Relaxed surfaces of Ti2Sc3Ge3 (P63/mcm)

Miller indices refer to the conventional cell with roughly a = 7.7 Å, c = 5.5 Å. A slab's termination, or an adsorbate's site, needn't be the most stable one. Unless it was free, the lattice is the bulk crystal's, which may come from another functional.

A (0001) slab (12 Ge, 12 Sc and 8 Ti atoms), relaxed in PBEsol:
32
Lattice="7.7625 0 0 -3.8812 6.7225 0 0 0 25.7687" pbc="T T F"
Ti 0 4.482 7.779
Ge -1.51 2.665 8.788
Ge 2.328 4.082 8.788
Ge -0.818 6.698 8.788
Sc 5.78 0.029 8.901
Sc 1.016 1.702 8.901
Sc 4.847 4.991 8.901
Ti 3.881 2.241 10.083
Ti 0 4.482 10.229
Sc 1.911 0.001 11.526
Ge 4.676 0.018 11.537
Sc 6.806 1.655 11.526
Ge 1.559 2.664 11.537
Ge 5.409 4.04 11.537
Sc 2.926 5.067 11.526
Ti 3.881 2.241 12.891
Ti 0 4.482 12.877
Sc 0.955 1.656 14.243
Ge -1.527 2.682 14.231
Ge 2.322 4.059 14.231
Sc -2.925 5.068 14.243
Ge -0.795 6.704 14.231
Sc 1.97 6.722 14.243
Ti 3.881 2.241 15.539
Ti 0 4.482 15.685
Sc -0.966 1.731 16.868
Sc 2.865 5.02 16.868
Sc -1.899 6.694 16.868
Ge 4.699 0.025 16.981
Ge 1.553 2.64 16.981
Ge 5.391 4.057 16.981
Ti 3.881 2.241 17.99

A (0001) slab (12 Ge, 12 Sc and 8 Ti atoms), relaxed in PBEsol with the first 16 atoms held:
32
Lattice="7.7625 0 0 -3.8812 6.7225 0 0 0 24.4101" pbc="T T F"
Ti 3.881 2.241 10.167
Ti 0 4.482 10.167
Sc 1.885 0 11.526
Ge 4.659 0 11.526
Sc -0.943 1.633 11.526
Ge 1.552 2.688 11.526
Ge -2.329 4.035 11.526
Sc 2.939 5.09 11.526
Ti 3.881 2.241 12.884
Ti 0 4.482 12.884
Ge 3.104 0 14.243
Sc 5.877 0 14.243
Sc 0.943 1.633 14.243
Ge -1.552 2.688 14.243
Ge 2.329 4.035 14.243
Sc -2.939 5.09 14.243
Ti 3.881 2.241 7.708
Ti 0 4.482 7.708
Ge 3.062 0 8.722
Ge -1.531 2.652 8.722
Ge 2.35 4.071 8.722
Sc 5.783 0 8.924
Sc 0.99 1.714 8.924
Sc -2.892 5.008 8.924
Ti 3.881 2.241 15.68
Ti 0 4.482 15.68
Sc 2.009 0 16.926
Ge 4.727 0 16.861
Sc -1.004 1.74 16.926
Ge 1.518 2.629 16.861
Ge -2.364 4.094 16.861
Sc 2.877 4.983 16.926

A (10-10) slab (12 Ge, 12 Sc and 8 Ti atoms), relaxed in PBEsol with the first 12 atoms held:
32
Lattice="5.4343 0 0 0 7.7625 0 0 0 26.7122" pbc="T T F"
Ge 1.359 2.329 11.485
Ge 4.076 5.433 11.485
Ti 0 0 11.932
Ti 2.717 0 11.932
Sc 4.076 2.939 12.54
Sc 1.359 4.824 12.54
Ge 4.076 0.778 14.172
Sc 1.359 1.996 14.172
Sc 4.076 5.767 14.172
Ge 1.359 6.985 14.172
Sc 4.076 2.939 15.805
Sc 1.359 4.824 15.805
Sc 4.076 2.123 7.416
Sc 1.359 5.64 7.416
Ge 1.359 2.984 7.527
Ge 4.076 4.779 7.527
Sc 1.359 0.96 9.147
Sc 4.076 6.802 9.147
Ti 0 3.881 9.684
Ti 2.717 3.881 9.684
Ge 4.076 1.534 10.086
Ge 1.359 6.229 10.086
Ti 0 0 16.485
Ti 2.717 0 16.485
Ge 1.359 2.329 16.79
Ge 4.076 5.433 16.79
Ge 4.076 1.534 18.421
Ge 1.359 6.228 18.421
Ti 0 3.881 18.487
Ti 2.717 3.881 18.487
Sc 1.359 1.088 19.142
Sc 4.076 6.675 19.142

A (11-22) slab (30 Ge, 30 Sc and 20 Ti atoms), relaxed in PBEsol:
80
Lattice="9.4756 0 0 0 13.445 0 0 0 25.1375" pbc="T T F"
Ge 0.536 0 7.588
Sc 4.886 1.704 7.696
Sc 4.886 11.741 7.696
Ge 8.942 4.065 7.868
Ge 8.942 9.38 7.868
Sc 8.697 6.722 8.111
Ti 1.51 2.358 8.178
Ge 3.684 4.034 8.248
Ti 6.377 4.447 8.227
Sc 4.02 6.722 8.184
Ti 6.377 8.998 8.227
Ge 3.684 9.411 8.248
Ti 1.51 11.087 8.178
Ge 3.007 0 8.676
Sc 8.021 1.646 8.693
Sc 8.021 11.799 8.693
Ge 6.455 6.722 9.626
Sc 1.592 5.037 9.701
Sc 1.592 8.408 9.701
Ge 5.903 2.65 10.137
Ge 5.903 10.795 10.137
Sc 5.61 0 10.318
Ti 3.202 2.217 10.304
Ti 3.202 11.228 10.304
Sc 0.787 0 10.402
Ti 7.891 4.499 10.403
Ti 7.891 8.946 10.403
Ge 0.486 2.69 10.611
Ge 0.486 10.755 10.611
Sc 4.731 5.06 10.887
Sc 4.731 8.385 10.887
Ge 9.361 6.722 10.975
Ge 3.337 0 11.902
Sc 7.913 1.636 12.017
Sc 7.913 11.809 12.017
Ge 2.686 4.032 12.297
Ge 2.686 9.413 12.297
Sc 2.407 6.722 12.526
Ti 4.738 2.244 12.569
Ti 0 4.502 12.569
Sc 7.069 6.722 12.611
Ti 0 8.943 12.569
Ti 4.738 11.201 12.569
Ge 6.79 4.032 12.84
Ge 6.79 9.413 12.84
Sc 1.563 1.636 13.121
Sc 1.563 11.809 13.121
Ge 6.139 0 13.235
Ge 0.115 6.722 14.163
Sc 4.745 5.06 14.25
Sc 4.745 8.385 14.25
Ge 8.989 2.69 14.526
Ge 8.989 10.755 14.526
Sc 8.688 0 14.736
Ti 1.584 4.499 14.735
Ti 1.584 8.946 14.735
Sc 3.866 0 14.819
Ti 6.274 2.217 14.834
Ti 6.274 11.228 14.834
Ge 3.572 2.65 15
Ge 3.572 10.795 15
Sc 7.883 5.037 15.437
Sc 7.883 8.408 15.437
Ge 3.021 6.722 15.511
Sc 1.455 1.646 16.445
Sc 1.455 11.799 16.445
Ge 6.469 0 16.461
Ge 5.791 4.034 16.89
Ti 3.099 4.447 16.911
Ti 3.099 8.998 16.911
Ge 5.791 9.411 16.89
Ti 7.965 2.358 16.959
Sc 0.779 6.722 17.026
Sc 5.456 6.722 16.954
Ti 7.965 11.087 16.959
Ge 0.534 4.065 17.269
Ge 0.534 9.38 17.269
Sc 4.589 1.704 17.441
Sc 4.589 11.741 17.441
Ge 8.94 0 17.549

A (10-12) slab (30 Ge, 30 Sc and 20 Ti atoms), relaxed in PBEsol:
80
Lattice="7.7625 0 0 0 14.5017 0 0 0 26.9911" pbc="T T F"
Ge 6.29 2.045 7.598
Ge 5.353 9.296 7.598
Sc 1.014 1.172 7.893
Sc 2.867 8.423 7.893
Ti 7.753 4.133 8.182
Ti 3.891 11.384 8.182
Ge 0.821 6.713 8.376
Ge 3.06 13.964 8.376
Sc 5.863 6.822 8.518
Sc 5.781 14.073 8.518
Ti 3.96 2.014 8.856
Ti 7.684 9.265 8.856
Sc 2.914 5.198 9.168
Sc 0.967 12.448 9.168
Ge 5.425 4.282 9.477
Ge 6.218 11.533 9.477
Ge 1.593 2.968 9.912
Ge 2.289 10.219 9.912
Sc 6.84 2.032 10.377
Sc 4.804 9.283 10.377
Ti 0.011 5.181 10.558
Ti 3.871 12.431 10.558
Sc 1.933 0.499 10.953
Ge 4.687 0.517 10.994
Sc 1.948 7.75 10.953
Ge 6.956 7.767 10.994
Ti 3.885 3.108 11.388
Ti 7.758 10.358 11.388
Sc 4.825 6.24 11.618
Sc 6.819 13.491 11.618
Ge 2.337 5.284 11.997
Ge 1.544 12.535 11.997
Ge 6.214 4.02 12.491
Ge 5.43 11.271 12.491
Sc 0.964 3.043 12.877
Sc 2.918 10.294 12.877
Ti 0 6.186 13.073
Ti 3.881 13.437 13.073
Ge 3.122 1.527 13.496
Sc 5.886 1.527 13.496
Ge 0.759 8.778 13.496
Sc 5.758 8.778 13.496
Ti 3.881 4.119 13.918
Ti 0 11.37 13.918
Sc 0.964 0.012 14.114
Sc 2.918 7.263 14.114
Ge 5.43 6.286 14.5
Ge 6.214 13.537 14.5
Ge 1.544 5.021 14.994
Ge 2.337 12.272 14.994
Sc 6.819 4.066 15.373
Sc 4.825 11.317 15.373
Ti 7.758 7.198 15.603
Ti 3.885 14.449 15.603
Ge 4.687 2.538 15.997
Sc 1.933 2.556 16.038
Sc 1.948 9.807 16.038
Ge 6.956 9.789 15.997
Ti 3.871 5.125 16.433
Ti 0.011 12.376 16.433
Sc 6.84 1.023 16.614
Sc 4.804 8.274 16.614
Ge 1.593 0.086 17.079
Ge 2.289 7.337 17.079
Ge 6.218 6.023 17.514
Ge 5.425 13.274 17.514
Sc 0.967 5.108 17.823
Sc 2.914 12.359 17.823
Ti 3.96 1.041 18.135
Ti 7.684 8.291 18.135
Sc 5.781 3.483 18.473
Sc 5.863 10.734 18.473
Ge 3.06 3.592 18.615
Ge 0.821 10.843 18.615
Ti 3.891 6.172 18.809
Ti 7.753 13.423 18.809
Sc 1.014 1.883 19.098
Sc 2.867 9.134 19.098
Ge 6.29 1.01 19.393
Ge 5.353 8.261 19.393
